Relaxed crystal structures

LiZr2Sb3 (P-4m2), relaxed in r2SCAN:
{"group": "P-4m2", "cell": {"a": 4.018, "c": 8.554}, "sites": [["Zr", "2g", 0, 0.5, 0.2731], ["Li", "1a", 0, 0, 0], ["Sb", "1b", 0.5, 0.5, 0], ["Sb", "2g", 0, 0.5, 0.6346]]}

Hf2CuGaSb2 (P-4m2), relaxed in r2SCAN:
{"group": "P-4m2", "cell": {"a": 3.913, "c": 8.139}, "sites": [["Hf", "2g", 0, 0.5, 0.2586], ["Ga", "1a", 0, 0, 0], ["Cu", "1b", 0.5, 0.5, 0], ["Sb", "2g", 0, 0.5, 0.6367]]}

Zr2NiSb3 (P-4m2), no spin, relaxed in r2SCAN:
{"group": "P-4m2", "cell": {"a": 3.878, "c": 8.663}, "sites": [["Zr", "2g", 0, 0.5, 0.2564], ["Ni", "1a", 0, 0, 0], ["Sb", "1b", 0.5, 0.5, 0], ["Sb", "2g", 0, 0.5, 0.6183]]}

Cu3ZnSb2 (P-4m2), relaxed in r2SCAN:
{"group": "P-4m2", "cell": {"a": 4.046, "c": 6.191}, "sites": [["Cu", "2g", 0, 0.5, 0.2618], ["Cu", "1a", 0, 0, 0], ["Zn", "1b", 0.5, 0.5, 0], ["Sb", "2g", 0, 0.5, 0.6931]]}

NiZnSb (P4/nmm), no spin, relaxed in r2SCAN:
{"group": "P4/nmm", "origin": 2, "cell": {"a": 4.149, "c": 5.776}, "sites": [["Ni", "2a", 0.75, 0.25, 0], ["Zn", "2c", 0.25, 0.25, 0.255], ["Sb", "2c", 0.25, 0.25, 0.7247]]}

PdPtZn2Sb2 (P-4m2), relaxed in r2SCAN:
{"group": "P-4m2", "cell": {"a": 4.396, "c": 5.906}, "sites": [["Zn", "2g", 0, 0.5, 0.2552], ["Pd", "1a", 0, 0, 0], ["Pt", "1b", 0.5, 0.5, 0], ["Sb", "2g", 0, 0.5, 0.7123]]}

NiCu3Sb2 (P-4m2), relaxed in r2SCAN:
{"group": "P-4m2", "cell": {"a": 3.98, "c": 5.961}, "sites": [["Cu", "2g", 0, 0.5, 0.2661], ["Cu", "1a", 0, 0, 0], ["Ni", "1b", 0.5, 0.5, 0], ["Sb", "2g", 0, 0.5, 0.7095]]}

MnCuZn2Sb2 (P-4m2), relaxed in r2SCAN:
{"group": "P-4m2", "cell": {"a": 4.239, "c": 6.095}, "sites": [["Zn", "2g", 0, 0.5, 0.2687], ["Mn", "1a", 0, 0, 0], ["Cu", "1b", 0.5, 0.5, 0], ["Sb", "2g", 0, 0.5, 0.7137]]}
